Relaxed structures: amorphous Hf77Al12Ti11 oxide

A learned potential made each cell by melting and quenching, and DFT then relaxed it at 0 K.

A cell of the glass, with its volume free (Al4Hf26O66Ti4), relaxed in r2SCAN+rVV10:
100
Lattice="10.5925 0 0 0 10.5925 0 0 0 10.5925" pbc="T T T"
Hf 8.388 6.791 0.043
Ti 0.972 4.931 0.208
Hf 5.971 0.59 0.479
O 1.57 0.724 0.602
Ti 3.871 4.778 0.603
O 7.78 4.796 0.557
O 4.625 6.332 0.587
O 3.717 8.885 0.608
O 10.314 6.185 0.679
O 0.277 3.241 0.828
O 6.884 7.584 1.062
O 9.248 8.56 1.362
Hf 10.356 10.4 1.397
O 2.138 4.493 1.673
Hf 1.899 2.395 1.916
O 1.969 6.864 2.005
O 6.495 9.941 1.998
O 6.077 1.929 2.126
Al 8.174 4.661 2.251
O 1.087 9.201 2.447
Hf 0.003 7.423 2.506
Hf 2.977 8.572 2.472
O 8.718 0.635 2.594
O 4.277 4.714 2.567
O 0.559 1.24 2.828
O 8.889 6.192 2.838
Hf 7.552 8.286 2.946
O 9.37 3.679 3.072
O 3.872 10.174 3.12
O 3.378 2.187 3.265
O 6.834 4.499 3.31
Ti 6.973 0.637 3.398
Hf 5.231 3.216 3.465
Hf 2.533 5.513 3.501
O 1.272 3.883 4.02
O 6.533 7.06 3.998
O 9.34 8.48 4.003
Hf 9.666 1.869 4.069
O 0.712 6.407 4.15
O 3.241 7.419 4.288
O 7.209 9.767 4.455
O 7.696 1.909 4.636
Hf 10.007 4.959 4.55
Hf 3.502 0.585 4.709
O 5.353 1.419 4.729
Al 6.797 5.544 4.84
O 3.394 4.514 5.166
O 2.028 9.822 5.318
O 10.077 0.351 5.37
O 5.823 3.94 5.379
O 9.911 3.179 5.6
Al 1.937 3.572 5.702
O 8.413 5.45 5.742
O 2.127 1.816 5.808
Hf 8.799 9.378 5.815
O 4.497 9.6 6.002
Hf 3.063 8.275 6.212
Hf 6.425 2.193 6.387
O 6.094 6.189 6.475
O 0.88 4.768 6.576
O 9.585 7.73 6.671
Hf 1.001 0.326 6.803
Hf 4.565 4.966 6.774
O 7.117 8.606 6.915
O 7.406 0.443 7.039
O 3.174 6.426 7.188
Hf 7.876 6.811 7.419
O 4.948 1.207 7.501
O 7.97 2.869 7.468
Hf 9.788 3.876 7.577
Hf 5.737 9.856 7.646
O 3.025 3.821 7.714
O 1.776 9.146 7.701
O 9.852 10.055 7.713
O 10.506 1.891 7.78
O 5.632 3.624 7.953
Al 1.906 5.364 8.118
O 0.758 6.694 8.482
Ti 0.048 8.283 8.516
O 2.171 1.015 8.564
Hf 8.691 1.07 8.564
O 8.55 5.222 8.58
O 4.225 8.776 8.605
Hf 4.005 2.453 8.961
O 0.716 4.142 9.029
O 8.902 7.893 9.109
O 6.616 6.701 9.19
O 9.176 2.934 9.465
Hf 7.225 3.769 9.458
O 6.414 9.711 9.676
Hf 2.636 9.864 9.674
O 7.014 1.726 9.785
Hf 0.681 2.115 9.765
O 2.565 5.489 9.921
O 0.836 9.06 10.106
O 4.228 0.744 10.185
O 9.761 0.641 10.254
Hf 5.395 7.892 10.253
O 5.136 3.657 10.352
O 2.666 2.883 10.483

A cell of the glass, with its volume free (Al4Hf26O64Ti3), relaxed in r2SCAN+rVV10:
97
Lattice="10.4988 0 0 0 10.4988 0 0 0 10.4988" pbc="T T T"
O 9.521 4.382 0.026
O 4.004 2.879 0.11
Ti 6.91 6.612 0.243
O 3.22 8.817 0.168
Hf 9.139 8.846 0.416
O 7.907 2.434 0.627
O 0.089 2.087 0.68
O 0.499 9.638 0.743
Ti 5.267 9.317 0.88
O 6.969 8.771 1.147
O 4.172 5.5 1.193
O 1.013 6.319 1.328
Hf 2.96 7.158 1.279
Ti 9.423 3.338 1.627
O 2.533 0.502 1.812
O 5.197 0.458 1.891
O 8.773 0.115 2.008
Hf 3.62 2.191 1.99
O 6.84 6.098 1.975
Hf 0.415 0.594 2.082
O 2.304 3.618 2.124
Hf 6.971 1.543 2.218
O 4.423 8.434 2.301
O 9.338 8.088 2.469
O 5.411 2.976 2.632
O 9.701 4.887 2.855
Hf 5.555 5.02 2.92
O 7.963 3.139 2.951
O 2.1 7.816 3.013
O 10.45 2.355 3.103
Hf 0.151 6.702 3.116
Hf 3.26 9.754 3.369
Hf 8.119 9.26 3.658
O 1.166 10.161 3.701
O 2.876 1.871 3.944
O 1.56 5.426 3.921
O 7.173 0.6 4.033
Hf 1.475 3.455 3.982
O 4.353 6.118 3.979
O 6.737 8.08 4.364
Hf 8.599 4.187 4.565
O 6.68 4.988 4.667
Hf 2.736 6.682 4.877
O 4.445 10.491 4.863
O 0.631 7.444 5.089
O 8.829 6.151 5.245
O 2.889 8.671 5.236
O 9.279 9.255 5.213
O 10.444 3.793 5.436
Al 7.032 1.342 5.641
O 2.805 3.734 5.606
Hf 0.911 9.654 5.574
O 8.337 2.509 5.709
Hf 3.685 1.742 5.797
O 5.648 2.449 5.849
Hf 6.857 6.832 5.826
O 10.235 0.729 6.303
O 2.393 0.301 6.419
Al 3.862 9.543 6.499
Al 9.944 2.468 6.603
Hf 9.98 6.928 6.704
O 5.354 5.911 6.848
O 2.686 6.236 6.833
O 7.338 0.134 6.913
O 5.295 8.328 6.87
O 8.158 7.807 7.207
Hf 5.648 3.951 7.3
O 0.333 8.689 7.312
O 1.074 2.713 7.418
O 4.763 0.293 7.482
Hf 2.231 4.334 7.522
O 7.551 4.453 7.501
Hf 9.186 9.941 7.508
O 3.733 2.739 7.645
O 0.308 5.542 7.894
O 3.056 8.685 7.993
Hf 4.134 6.942 8.219
O 9.314 2.41 8.349
Hf 6.26 9.48 8.273
O 4.114 4.866 8.667
O 6.146 2.601 8.795
O 0.043 0.118 8.919
Hf 4.362 1.512 9.13
Hf 0.718 2.001 9.269
Hf 7.904 3.525 9.317
O 8.11 9.567 9.257
O 2.431 0.838 9.43
Hf 1.657 9.337 9.354
O 1.727 3.997 9.629
O 5.62 7.748 9.572
O 0.196 7.874 9.642
O 2.575 6.383 9.81
O 5.496 10.475 9.871
O 6.701 5.067 9.96
Hf 0.356 5.89 9.955
Al 3.371 4.57 10.316
O 8.689 6.885 10.485

A cell of the glass, with its volume free (Al4Hf26O66Ti4), relaxed in r2SCAN+rVV10:
100
Lattice="10.6408 0 0 0 10.6408 0 0 0 10.6408" pbc="T T T"
Hf 4.272 0.343 0.258
O 8.153 2.44 0.444
O 0.679 3.082 0.47
Hf 0.168 5.066 0.508
O 3.048 2.474 0.694
O 0.726 6.928 0.747
Hf 9.867 1.454 0.817
O 3.69 5.179 0.8
O 5.524 1.781 0.89
O 5.642 9.359 0.946
O 9.306 10.28 0.972
O 8.892 5.297 1.222
Hf 9.988 8.493 1.15
O 6.354 4.184 1.276
O 8.016 7.946 1.356
O 5.841 6.791 1.675
O 3.158 7.596 1.727
O 3.218 10.489 1.828
O 0.622 1.226 2.264
Hf 6.993 2.249 2.31
Hf 1.916 2.795 2.371
Hf 7.332 5.655 2.513
O 0.852 8.811 2.501
O 0.887 4.573 2.592
O 8.915 1.795 2.681
Hf 4.064 5.973 2.67
Hf 6.518 8.82 2.801
O 6.587 0.25 2.925
Hf 2.92 9.105 3.112
O 3.562 3.873 3.192
O 7.786 3.994 3.525
O 4.728 8.032 3.671
O 7.576 7.222 3.803
O 5.48 5.5 4.084
Al 0.188 8.615 4.11
O 9.672 9.868 4.097
Hf 10.151 1.102 4.169
O 5.903 2.413 4.17
O 2.75 6.414 4.196
O 1.599 1.986 4.287
O 4.079 10.465 4.321
O 10.275 6.968 4.428
Ti 5.649 0.486 4.619
Hf 1.014 5.361 4.581
O 1.703 8.984 4.905
Hf 4.49 3.796 5.037
O 6.568 9.406 4.95
O 8.428 1.477 5.275
Hf 7.804 3.295 5.461
O 0.081 3.718 5.476
Hf 8.423 6.979 5.598
Hf 4.85 7.192 5.603
O 2.483 4.249 5.683
O 8.731 5.072 5.919
O 3.74 2.164 5.958
Ti 1.647 2.482 6.08
O 0.123 1.182 6.221
O 6.149 3.716 6.473
O 4.377 5.425 6.494
O 6.625 6.556 6.455
O 8.682 8.758 6.468
O 5.858 0.679 6.555
O 0.847 6.013 6.589
Al 1.912 8.764 6.605
O 3.028 7.392 7.017
Hf 6.918 9.674 7.022
O 5.271 8.502 7.097
O 3.093 9.847 7.266
Hf 10.097 4.736 7.445
O 8.803 3.069 7.457
Hf 2.539 5.347 7.538
Hf 4.062 0.918 7.558
Ti 9.555 1.388 7.612
O 2.103 1.465 7.633
O 0.51 9.178 7.586
O 9.36 6.719 7.824
O 1.218 3.664 7.889
O 8.369 0.148 7.968
Hf 5.859 5.097 7.953
Ti 9.35 8.432 8.234
Al 3.994 8.644 8.365
O 4.075 4.671 8.852
O 7.541 8.592 8.902
O 4.829 10.141 9.079
O 6.316 3.528 9.217
Al 1.192 9.646 9.201
O 10.458 1.41 9.279
O 4.015 2.001 9.265
O 2.474 8.48 9.42
Hf 1.813 2.218 9.5
O 9.668 4.607 9.493
O 1.641 5.557 9.489
O 6.958 5.97 9.548
O 4.643 7.356 9.544
O 10.364 8.826 9.841
O 2.044 0.3 10.053
Hf 7.852 4.241 10.29
Hf 6.419 7.822 10.423
Hf 4.705 3.539 10.614
Hf 2.778 6.862 10.559

A cell of the glass, with its volume free (Al4Hf26O66Ti4), relaxed in r2SCAN+rVV10:
100
Lattice="10.5767 0 0 0 10.5767 0 0 0 10.5767" pbc="T T T"
Hf 4.492 8.441 0.033
Hf 8.973 6.972 0.1
O 10.514 1.492 0.211
O 4.966 2.067 0.344
Ti 8.959 0.122 0.565
O 0.31 7.242 0.73
O 7.421 0.886 0.764
O 8.169 3.331 0.88
O 10.358 4.625 0.971
Hf 3.034 2.599 1.123
O 5.613 7.193 1.242
O 4.97 10.05 1.181
O 8.635 8.973 1.344
O 0.712 9.741 1.347
Al 5.856 0.917 1.391
Hf 4.288 5.605 1.497
O 2.614 0.712 1.607
O 3.169 8.507 1.701
O 2.127 5.869 1.94
O 8.192 6.39 1.862
Hf 1.339 7.978 2.3
O 9.408 0.633 2.377
O 3.995 3.754 2.401
O 6.279 4.699 2.389
O 1.442 2.972 2.469
Hf 8.338 4.444 2.54
Hf 0.826 0.963 2.828
O 5.255 1.246 2.982
Hf 6.553 7.06 3.122
Hf 4.008 9.945 3.089
Ti 8.965 9.487 3.18
Ti 1.214 4.773 3.261
O 5.903 8.997 3.316
O 4.632 6.258 3.431
O 7.619 2.822 3.651
Hf 5.509 3.143 3.655
O 0.178 9.394 3.735
O 9.973 4.63 3.829
O 0.533 6.844 3.827
O 2.321 0.293 4.139
O 8.356 8.011 4.131
O 2.826 8.302 4.112
O 7.925 10.553 4.316
O 0.004 1.73 4.445
O 7.668 5.661 4.389
O 2.39 5.021 4.563
Hf 8.745 1.786 4.99
Hf 9.525 6.361 5.038
Hf 3.554 6.585 5.107
O 4.212 2.4 5.167
O 4.537 10.219 5.153
O 5.84 7.492 5.329
Hf 6.377 9.588 5.271
O 5.974 4.048 5.384
Hf 1.387 8.985 5.416
Ti 2.965 1.047 5.878
O 6.824 1.336 6.221
Hf 6.521 5.762 6.191
O 2.192 7.376 6.448
O 10.353 8.02 6.414
O 0.053 5.316 6.514
O 8.814 3.078 6.619
O 9.346 0.334 6.691
O 1.907 2.35 6.669
O 4.484 5.847 6.725
O 1.989 10.265 6.691
Hf 5.392 2.747 6.849
O 8.326 6.238 6.863
O 7.281 9.138 7.072
O 4.228 1.059 7.375
Al 0.962 6.533 7.423
Hf 9.409 9.23 7.835
Hf 8.111 1.467 7.873
O 6.528 4.439 7.9
Hf 9.201 4.704 7.945
O 4.055 3.609 8.189
O 2.179 5.473 8.336
Hf 2.092 3.264 8.354
Al 6.638 8.526 8.569
O 6.268 1.991 8.738
Hf 4.253 5.624 8.75
O 10.458 6.459 8.922
O 5.405 7.325 8.864
O 0.378 9.44 9.041
O 8.674 2.945 9.119
O 8.661 0.102 9.223
O 0.307 3.891 9.175
O 8.213 8.132 9.24
Hf 4.517 0.764 9.277
O 5.761 9.776 9.396
O 2.538 1.69 9.645
O 8.184 5.347 9.705
O 3.197 9.75 9.652
Hf 6.817 3.706 9.934
Hf 1.447 10.533 10.254
O 5.258 4.854 10.385
Hf 1.241 5.613 10.404
O 3.306 6.668 10.357
O 2.645 4.137 10.51
Al 9.815 3.172 10.561
